Relaxed point defects in Hg2CdSeS2 (Cmc21)

Each is one defect in a periodic cell, named by the atoms that it adds and removes. Nearby atoms may have rearranged, and its site needn't be the most stable one. Unless it was free, the lattice is the bulk crystal's, which may come from another functional.

One interstitial H atom (Cd8HHg16S16Se8, charge +1), relaxed in r2SCAN:
49
Lattice="0 7.3438 -6.9256 0 7.3438 6.9256 12.7136 0 0" pbc="T T T"
S 2.175 8.992 -4.544
S 4.256 4.872 -4.377
Se 12.667 4.949 -4.399
Se 6.417 8.523 -4.42
S 10.572 8.536 -4.37
S 8.482 4.883 -4.348
Cd 6.368 6.028 -3.531
Cd 12.615 9.742 -3.534
Hg 8.56 9.839 -3.46
Hg 10.456 6.187 -3.39
Hg 4.504 9.852 -3.28
Hg 2.173 5.572 -3.231
Se 12.652 2.468 -0.966
S 8.47 2.448 -0.865
S 4.202 2.465 -0.93
Se 6.362 6.106 -0.898
S 10.572 6.115 -0.863
S 8.464 9.798 -0.904
Se 12.659 9.755 -0.903
S 2.127 13.402 -0.939
Se 6.39 13.456 -0.908
S 10.583 13.45 -0.876
S 2.139 6.101 -0.81
S 4.23 9.793 -0.801
Hg 2.103 1.117 -0.281
Cd 6.318 1.302 -0.151
Cd 12.685 4.962 -0.064
Cd 6.377 8.618 -0.078
Cd 0 12.286 -0.138
Hg 10.513 1.154 -0.009
Hg 8.528 4.836 0.031
Hg 10.458 8.505 0.025
Hg 2.121 8.571 -0.026
Hg 8.55 12.178 0.024
Hg 4.218 12.257 -0.029
Hg 4.25 4.823 0.07
H 2.243 2.923 1.947
S 2.118 8.571 2.549
S 4.243 4.874 2.621
S 8.472 4.882 2.584
Se 12.646 4.932 2.579
Se 6.412 8.565 2.559
S 10.558 8.572 2.57
Cd 12.684 9.732 3.296
Cd 6.364 6.056 3.367
Hg 2.147 6.153 3.387
Hg 4.23 9.755 3.419
Hg 10.471 6.2 3.495
Hg 8.553 9.858 3.52

One interstitial H atom (Cd8HHg16S16Se8, charge -1), loosely relaxed in r2SCAN:
49
Lattice="0 7.3438 -6.9256 0 7.3438 6.9256 12.7136 0 0" pbc="T T T"
S 10.792 8.303 -4.613
Se 0.099 4.83 -4.457
S 8.464 4.885 -4.383
S 4.256 5.008 -4.374
S 2.219 8.641 -4.336
Se 6.702 8.762 -4.317
Cd 12.66 9.709 -3.657
Hg 10.587 6.047 -3.557
Cd 6.408 6.197 -3.644
Hg 2.148 6.24 -3.491
Hg 4.393 9.769 -3.49
Hg 8.934 10.013 -3.35
H 10.349 10.795 -2.73
Se 0.033 2.445 -0.977
S 8.527 2.481 -0.988
Se 6.262 6.102 -0.997
S 10.611 6.129 -0.982
Se 12.685 9.727 -0.974
S 10.554 13.389 -1.024
S 2.134 6.125 -0.919
S 4.172 9.802 -0.911
S 2.116 13.466 -0.898
Se 6.371 13.497 -0.862
S 4.247 2.424 -0.821
S 8.27 9.671 -0.657
Hg 10.541 1.104 -0.178
Cd 12.712 4.963 -0.163
Cd 12.685 12.27 -0.189
Cd 6.446 1.351 -0.058
Hg 8.518 4.906 -0.132
Hg 10.44 8.539 -0.055
Hg 8.554 12.093 -0.057
Hg 2.141 1.171 0.032
Hg 4.155 4.839 0.033
Hg 2.108 8.535 -0.004
Cd 6.163 8.532 0.035
Hg 4.196 12.195 -0.022
S 8.289 5.119 2.36
Se 12.704 4.918 2.483
S 10.638 8.558 2.534
S 4.19 4.87 2.59
S 2.216 8.561 2.563
Se 6.248 8.652 2.664
Hg 10.411 6.088 3.313
Cd 0.061 9.674 3.303
Hg 8.564 9.798 3.349
Cd 6.245 6.125 3.401
Hg 2.138 6.157 3.457
Hg 4.141 10.006 3.551
